Relaxed crystal structures

Co4Ni5 (I4/mmm), relaxed in r2SCAN:
{"group": "I4/mmm", "cell": {"a": 7.414, "c": 3.468}, "sites": [["Co", "8i", 0.3365, 0, 0], ["Ni", "2a", 0, 0, 0], ["Ni", "8h", 0.3325, 0.3325, 0]]}
